Relaxed structures from a DFT study of interstitial F in amorphous In-Ga-Zn oxide (In:Ga:Zn = 3:1:1)

They can include metastable forms and reference structures, such as a clean host or a free molecule. Learned potentials proposed many of the starting structures, and made any amorphous part.

A periodic cell (FGa14In42O98Zn14, charge -1), relaxed in r2SCAN:
169
Lattice="12.9744 0 0 0 12.9744 0 0 0 12.9744" pbc="T T T"
Ga 11.957 4.263 0.015
O 8.955 6.549 0.053
O 3.044 7.827 0.107
O 1.639 0.709 0.267
O 10.079 4.199 0.514
In 1.212 6.821 0.493
O 8.015 1.528 0.596
In 3.413 1.845 0.572
O 5.162 3.136 0.584
O 11.943 2.452 0.701
In 10.516 11.732 0.744
O 4.69 0.262 0.774
O 12.35 10.62 1.047
O 0.254 5.041 1.078
In 9.93 2.175 1.205
In 0.984 12.006 1.211
O 5.887 7.457 1.282
Zn 4.974 5.032 1.377
In 6.313 9.619 1.425
O 2.43 10.602 1.358
O 11.475 7.33 1.619
Zn 8.96 5.292 1.724
In 6.931 2.874 1.768
O 6.91 4.981 1.828
Zn 3.922 7.548 1.834
O 6.894 11.597 2.114
O 10.306 0.293 2.19
O 3.377 5.667 2.205
O 9.611 10.447 2.151
O 1.136 7.685 2.417
O 2.741 2.265 2.468
In 12.514 9.022 2.485
Zn 12.177 5.738 2.62
O 4.379 9.275 2.65
In 5.383 12.803 2.696
O 8.844 3.107 2.787
Zn 6.896 6.852 2.948
O 5.829 1.794 3.141
O 8.888 6.671 3.062
O 0.432 12.797 3.128
O 7.101 8.941 3.248
Ga 3 10.441 3.158
In 8.669 12.064 3.179
In 2.425 4.109 3.253
O 3.488 12.272 3.406
In 9.177 8.878 3.611
Zn 11.596 0.488 3.66
O 1.171 10.082 3.816
O 11.081 4.77 3.911
O 0.753 5.164 3.906
In 2.087 0.892 3.953
Zn 1.548 6.88 4.13
O 11.277 8.725 4.121
Zn 5.196 8.747 4.372
O 4.124 3.984 4.638
O 8.651 0.582 4.658
Ga 5.129 2.423 4.682
O 5.928 6.864 4.682
In 9.238 2.596 4.777
O 1.4 2.724 4.827
O 8.909 10.69 4.801
O 11.318 1.986 4.9
In 9.686 5.992 4.889
O 3.228 7.435 4.91
Ga 0.277 11.384 4.869
O 11.529 11.988 4.949
In 12.54 3.801 5.087
O 3.695 10.201 5.09
O 6.099 12.375 5.073
O 3.812 1.295 5.329
Zn 4.195 12.178 5.44
O 8.895 7.844 5.538
Zn 7.168 10.813 5.548
In 4.327 5.821 5.636
O 1.585 12.461 5.619
O 6.595 2.561 5.777
O 8.62 4.402 5.752
In 2.043 9.061 5.772
O 0.689 7.401 5.984
In 11.735 8.296 6.084
O 6.169 9.321 6.099
O 0.21 10.093 6.33
In 7.386 0.638 6.407
In 10.12 11.355 6.382
In 2.751 2.809 6.487
O 11.059 6.346 6.482
In 7.093 7.418 6.466
Ga 7.094 4.059 6.749
O 2.577 4.975 6.801
O 9.27 1.839 7.039
O 5.959 5.511 7.006
In 11.41 1.409 7.063
O 12.378 3.286 7.096
O 8.179 11.735 7.215
O 3.878 11.964 7.438
Ga 2.09 12.586 7.386
Zn 1.086 6.188 7.468
O 10.76 9.613 7.471
In 4.736 9.862 7.459
O 1.773 1.384 7.65
O 2.835 9.244 7.668
O 4.34 3.351 7.842
O 11.362 12.412 7.831
F 5.443 7.835 8.079
O 8.09 6.691 8.186
O 6.371 0.745 8.31
In 10.129 6.222 8.308
In 12.632 10.497 8.339
O 7.2 3.532 8.516
Ga 3.298 4.815 8.608
O 12.693 5.745 8.793
O 1.353 11.643 8.805
O 2.547 6.604 8.878
Ga 5.561 2.415 8.988
In 9.131 2.562 9.065
O 5.785 10.647 9.114
O 11.322 1.838 9.239
In 12.335 3.726 9.168
Ga 2.276 8.414 9.167
In 6.486 5.883 9.29
O 0.474 8.738 9.344
Zn 9.988 9.302 9.292
In 7.676 11.865 9.252
In 4.758 12.554 9.331
O 1.814 3.815 9.394
O 10.216 4.442 9.376
Zn 2.254 1.893 9.472
O 4.058 1.431 9.687
O 10.658 7.601 9.743
O 8.93 0.428 9.85
O 4.566 5.058 9.969
O 8.351 9.999 10.076
O 11.399 10.744 10.079
In 10.938 12.857 10.099
In 12.6 7.02 10.415
O 0.982 0.829 10.485
O 3.385 8.82 10.573
Ga 1.763 12.157 10.578
O 6.086 2.656 10.829
O 5.831 7.472 10.753
In 5.993 9.49 10.858
O 3.533 11.819 10.929
O 6.425 12.567 10.949
O 7.512 5.394 11.03
O 9.095 2.721 11.17
Ga 1.716 4.186 11.223
In 3.786 6.79 11.236
O 12.928 3.535 11.397
In 9.403 4.792 11.468
O 1.749 5.966 11.532
In 7.62 1.259 11.557
Ga 4.963 3.811 11.717
In 12.314 9.985 11.842
O 3.095 3.229 11.941
O 11.362 5.835 11.88
Ga 8.846 9.982 11.921
O 1.173 10.954 11.85
O 11.673 12.781 12.11
In 0.004 1.454 12.206
O 0.011 8.06 12.206
O 10.421 9.077 12.313
O 9.078 11.729 12.28
Zn 5.046 12.174 12.284
In 2.962 9.857 12.422
O 4.988 5.53 12.464
In 6.904 6.771 12.528
O 7.39 9.069 12.535
O 5.05 10.23 12.642
Ga 10.643 7.32 12.959

A periodic cell (FGa14In42O98Zn14, charge -1), relaxed in HSE06:
169
Lattice="12.9744 0 0 0 12.9744 0 0 0 12.9744" pbc="T T T"
O 8.933 6.565 0.058
O 3.021 7.825 0.133
O 1.601 0.724 0.305
O 10.059 4.205 0.495
In 1.17 6.842 0.458
O 8.018 1.57 0.573
In 3.383 1.856 0.576
O 5.156 3.127 0.597
O 4.651 0.271 0.736
O 11.91 2.456 0.658
In 10.518 11.74 0.773
O 0.22 5.066 1.038
O 12.35 10.628 1.05
In 9.925 2.184 1.215
In 0.988 12.008 1.236
O 5.901 7.454 1.273
Zn 5.001 5.028 1.377
In 6.303 9.616 1.433
O 2.43 10.613 1.357
O 11.465 7.353 1.592
Zn 8.945 5.311 1.708
In 6.933 2.868 1.781
Zn 3.929 7.529 1.836
O 6.92 4.956 1.86
O 6.872 11.597 2.145
O 10.297 0.299 2.196
O 9.619 10.463 2.188
O 3.429 5.649 2.257
O 1.068 7.642 2.41
O 2.75 2.254 2.481
In 12.491 9.02 2.492
Zn 12.206 5.757 2.612
O 4.378 9.27 2.64
In 5.351 12.813 2.631
O 8.849 3.073 2.801
Zn 6.908 6.862 2.954
O 5.846 1.765 3.142
O 8.899 6.669 3.072
O 0.447 12.801 3.138
O 7.108 8.943 3.237
Ga 2.997 10.434 3.159
In 8.651 12.051 3.205
In 2.469 4.09 3.274
O 3.505 12.266 3.403
In 9.169 8.88 3.634
Zn 11.594 0.471 3.672
O 1.16 10.073 3.8
O 11.126 4.807 3.935
O 0.793 5.12 3.897
In 2.1 0.883 3.967
Zn 1.536 6.862 4.126
O 11.267 8.713 4.128
Zn 5.181 8.758 4.377
O 4.151 3.958 4.646
O 8.665 0.564 4.678
Ga 5.149 2.393 4.686
O 5.904 6.878 4.671
In 9.233 2.576 4.783
O 1.419 2.7 4.844
O 8.907 10.684 4.827
O 11.313 1.985 4.904
In 9.693 5.985 4.89
O 3.21 7.414 4.922
Ga 0.296 11.371 4.872
O 11.548 11.967 4.952
In 12.561 3.773 5.069
O 3.672 10.187 5.064
O 6.123 12.361 5.149
O 3.824 1.284 5.33
Zn 4.219 12.156 5.436
O 8.857 7.819 5.525
In 4.325 5.805 5.614
Zn 7.185 10.801 5.622
O 1.601 12.45 5.619
O 8.627 4.388 5.74
O 6.612 2.545 5.776
In 2.056 9.04 5.786
O 0.682 7.398 5.974
In 11.747 8.301 6.084
O 6.145 9.314 6.127
O 0.237 10.083 6.329
In 7.395 0.628 6.423
In 7.066 7.402 6.442
In 10.134 11.37 6.381
In 2.776 2.798 6.492
O 11.022 6.388 6.501
Ga 7.098 4.054 6.742
O 2.593 4.953 6.791
O 9.275 1.84 7.048
O 5.954 5.498 6.968
In 11.398 1.428 7.07
O 12.379 3.285 7.085
O 8.212 11.741 7.25
O 3.889 11.937 7.445
Ga 2.107 12.578 7.381
Zn 1.09 6.175 7.459
O 10.78 9.636 7.453
In 4.745 9.849 7.512
O 1.822 1.373 7.654
O 2.854 9.225 7.675
O 11.367 12.435 7.821
O 4.344 3.348 7.856
F 5.443 7.815 8.105
O 8.046 6.681 8.163
O 6.387 0.739 8.321
In 10.065 6.224 8.293
In 12.642 10.5 8.327
O 7.205 3.516 8.499
Ga 3.298 4.817 8.605
O 12.709 5.735 8.809
O 2.532 6.596 8.845
O 1.346 11.651 8.795
Ga 5.572 2.422 8.991
In 9.13 2.571 9.055
O 5.795 10.649 9.143
O 11.325 1.851 9.239
In 12.319 3.738 9.154
Ga 2.261 8.389 9.165
In 6.456 5.923 9.292
O 0.457 8.721 9.284
Zn 9.998 9.337 9.278
In 7.688 11.889 9.274
In 4.772 12.562 9.314
O 1.832 3.811 9.399
O 10.207 4.452 9.351
Zn 2.278 1.892 9.477
O 4.085 1.427 9.69
O 10.618 7.608 9.696
O 8.947 0.436 9.869
O 4.566 5.099 9.958
O 8.367 10.031 10.089
O 11.423 10.755 10.071
In 10.947 12.865 10.087
In 12.534 7.051 10.37
O 1.018 0.826 10.509
O 3.329 8.786 10.595
Ga 1.768 12.142 10.568
O 6.086 2.688 10.83
O 5.81 7.509 10.78
In 6.009 9.513 10.887
O 3.541 11.812 10.888
O 7.537 5.468 10.995
O 6.438 12.593 10.954
O 9.062 2.753 11.136
Ga 1.713 4.187 11.218
In 3.786 6.789 11.267
O 12.927 3.538 11.387
In 7.61 1.296 11.547
In 9.388 4.8 11.452
O 1.795 5.951 11.558
Ga 4.952 3.802 11.739
In 12.313 10.004 11.848
O 1.185 10.938 11.839
O 3.092 3.227 11.947
O 11.325 5.85 11.856
Ga 8.856 9.996 11.929
O 0.016 8.07 12.141
O 11.672 12.781 12.091
In 12.971 1.448 12.197
Zn 5.021 12.18 12.248
O 10.426 9.076 12.29
O 9.092 11.723 12.324
In 2.953 9.839 12.433
O 5.011 5.525 12.46
In 6.903 6.797 12.514
O 7.389 9.1 12.543
O 5.034 10.236 12.643
Ga 11.934 4.267 12.963
Ga 10.617 7.325 12.951
